Relaxed structures: Pm-3m HoHg(110) on Fd-3m HfMo2(110)

2 cells of HoHg(110) on 1 of HfMo2(110), with [1-10] along [1-10]; the film is strained by +2.9% and +2.9% in the plane and −2.3% along its normal. The learned potential PET-MAD placed the film on the substrate, for up to three pairs of terminations. DFT then relaxed up to 6 Å on each side of the interface, with the rest of the substrate held and the rest of the film rigid, and the same atoms of each slab alone.

The interface (10 Hf, 10 Hg, 10 Ho and 20 Mo atoms), relaxed in r2SCAN+rVV10:
50
Lattice="5.3282 0 0 0 7.5353 0 0 0 38.4" pbc="T T F"
Mo 2.666 2.74 6.896
Mo 1.298 0.85 7.921
Mo 4.041 0.853 7.919
Hf 0.001 3.635 7.986
Hf 2.668 5.571 7.98
Mo 0.006 6.586 9.092
Mo 2.665 2.809 9.293
Hf 2.665 0 10.534
Mo 1.316 4.734 10.547
Mo 4.012 4.734 10.546
Hf 5.327 1.858 10.573
Mo 2.663 2.843 11.889
Mo 5.326 6.585 11.889
Mo 1.332 0.942 13.201
Mo 3.996 0.942 13.201
Hf 0 3.768 13.201
Hf 2.664 5.651 13.201
Mo 2.662 2.826 14.523
Mo 5.325 6.604 14.534
Mo 1.316 4.743 15.844
Mo 3.992 4.745 15.841
Hf 2.663 0.004 15.88
Hf 5.322 1.867 15.855
Mo 2.639 2.846 17.163
Mo 5.318 6.618 17.334
Hf 5.285 3.758 18.332
Hf 2.661 5.665 18.442
Mo 1.275 0.914 18.571
Mo 4.033 0.916 18.558
Mo 2.494 2.832 19.665
Ho 0.129 6.386 20.636
Hg 2.737 0.4 21.149
Ho 5.302 2.473 21.263
Hg 2.993 4.83 21.387
Ho 2.63 2.589 23.578
Hg 5.317 0.639 23.729
Hg 5.275 4.557 23.676
Ho 2.631 6.42 23.79
Hg 2.671 0.713 26.23
Ho 0.007 2.597 26.23
Hg 2.671 4.481 26.23
Ho 0.007 6.365 26.23
Hg 0.008 0.717 28.822
Ho 2.669 2.598 28.81
Hg 0.008 4.484 28.822
Ho 2.669 6.365 28.81
Ho 0.006 2.598 31.341
Ho 0.006 6.365 31.341
Hg 2.664 0.72 31.386
Hg 2.664 4.488 31.386

The strained slab of Pm-3m HoHg(110) alone (10 Hg and 10 Ho atoms), relaxed in r2SCAN+rVV10:
20
Lattice="5.3282 0 0 0 7.5353 0 0 0 24" pbc="T T F"
Hg 2.645 0.707 6.983
Ho 5.309 2.59 6.967
Hg 2.645 4.474 6.983
Ho 5.309 6.358 6.967
Hg 5.309 0.707 9.43
Ho 2.645 2.59 9.421
Hg 5.309 4.474 9.43
Ho 2.645 6.358 9.421
Hg 2.645 0.707 11.974
Ho 5.309 2.59 11.974
Hg 2.645 4.474 11.974
Ho 5.309 6.358 11.974
Hg 5.31 0.71 14.566
Ho 2.644 2.591 14.554
Hg 5.31 4.478 14.566
Ho 2.644 6.358 14.554
Hg 2.639 0.713 17.13
Ho 5.308 2.591 17.085
Hg 2.639 4.481 17.13
Ho 5.308 6.359 17.085

The interface (10 Hf, 10 Hg, 10 Ho and 20 Mo atoms), relaxed in r2SCAN+rVV10:
50
Lattice="5.3282 0 0 0 7.5353 0 0 0 38.4" pbc="T T F"
Mo 2.678 2.856 7.038
Mo 0.01 6.558 7.033
Mo 1.338 0.939 8.13
Mo 4 0.94 8.134
Hf 0.005 3.778 8.207
Hf 2.67 5.647 8.202
Mo 2.667 2.85 9.484
Mo 0.004 6.57 9.486
Hf 2.665 0.003 10.8
Hf 0 1.888 10.802
Mo 1.333 4.71 10.822
Mo 3.997 4.71 10.82
Mo 2.664 2.826 12.124
Mo 0 6.593 12.124
Mo 1.332 0.942 13.456
Mo 3.996 0.942 13.456
Hf 0 3.768 13.456
Hf 2.664 5.651 13.456
Mo 2.663 2.813 14.782
Mo 5.328 6.592 14.784
Hf 2.663 0.007 16.122
Hf 5.327 1.87 16.146
Mo 1.328 4.705 16.117
Mo 3.998 4.705 16.117
Mo 2.662 2.839 17.529
Mo 5.326 6.62 17.506
Hf 2.661 5.65 18.581
Hf 5.326 3.734 18.667
Mo 1.363 0.915 18.774
Mo 3.96 0.915 18.774
Hg 5.323 5.958 20.518
Ho 2.66 3.147 20.755
Hg 5.325 1.733 21.179
Ho 2.659 7.161 21.391
Ho 5.322 4.101 23.148
Hg 2.653 1.88 23.645
Ho 5.319 0.129 23.685
Hg 2.658 5.471 23.821
Hg 5.32 1.781 26.163
Ho 2.656 3.665 26.163
Hg 5.32 5.549 26.163
Ho 2.656 7.432 26.163
Ho 5.318 3.665 28.743
Ho 5.318 7.433 28.743
Hg 2.657 1.785 28.755
Hg 2.657 5.552 28.755
Hg 5.314 1.788 31.319
Ho 2.655 3.665 31.273
Hg 5.314 5.555 31.319
Ho 2.655 7.433 31.273

The interface (10 Hf, 10 Hg, 10 Ho and 20 Mo atoms), relaxed in r2SCAN+rVV10:
50
Lattice="5.3282 0 0 0 7.5353 0 0 0 38.4" pbc="T T F"
Mo 1.347 4.705 7.328
Mo 4.012 4.718 7.335
Hf 0.004 1.958 7.381
Hf 2.664 7.462 7.381
Mo 2.671 2.847 8.468
Mo 0.002 6.579 8.473
Mo 1.33 0.94 9.838
Mo 3.995 0.946 9.838
Hf 0.001 3.805 9.893
Hf 2.663 5.62 9.894
Mo 2.662 2.804 11.219
Mo 5.327 6.613 11.22
Hf 2.664 0 12.519
Hf 0 1.884 12.519
Mo 1.332 4.71 12.519
Mo 3.996 4.71 12.519
Mo 2.664 2.826 13.851
Mo 0 6.593 13.851
Mo 1.322 0.944 15.171
Mo 3.987 0.953 15.168
Hf 5.318 3.77 15.195
Hf 2.664 5.64 15.18
Mo 2.651 2.821 16.517
Mo 5.325 6.599 16.482
Hf 2.675 7.516 17.731
Hf 5.282 1.873 17.831
Mo 1.311 4.668 17.87
Mo 3.987 4.746 17.858
Mo 2.584 2.684 19.064
Mo 0.193 6.59 19.073
Hg 2.224 5.183 20.602
Ho 4.878 3.834 20.659
Ho 3.75 0.197 20.793
Hg 1.073 1.258 20.815
Ho 1.891 3.108 23.087
Ho 1.472 6.819 23.151
Hg 4.175 5.27 23.303
Hg 4.552 1.537 23.388
Hg 1.676 1.499 25.765
Ho 4.34 3.383 25.765
Hg 1.676 5.267 25.765
Ho 4.34 7.151 25.765
Ho 1.674 3.384 28.345
Ho 1.674 7.151 28.345
Hg 4.341 1.503 28.357
Hg 4.341 5.27 28.357
Hg 1.669 1.506 30.921
Ho 4.339 3.384 30.875
Hg 1.669 5.274 30.921
Ho 4.339 7.151 30.875
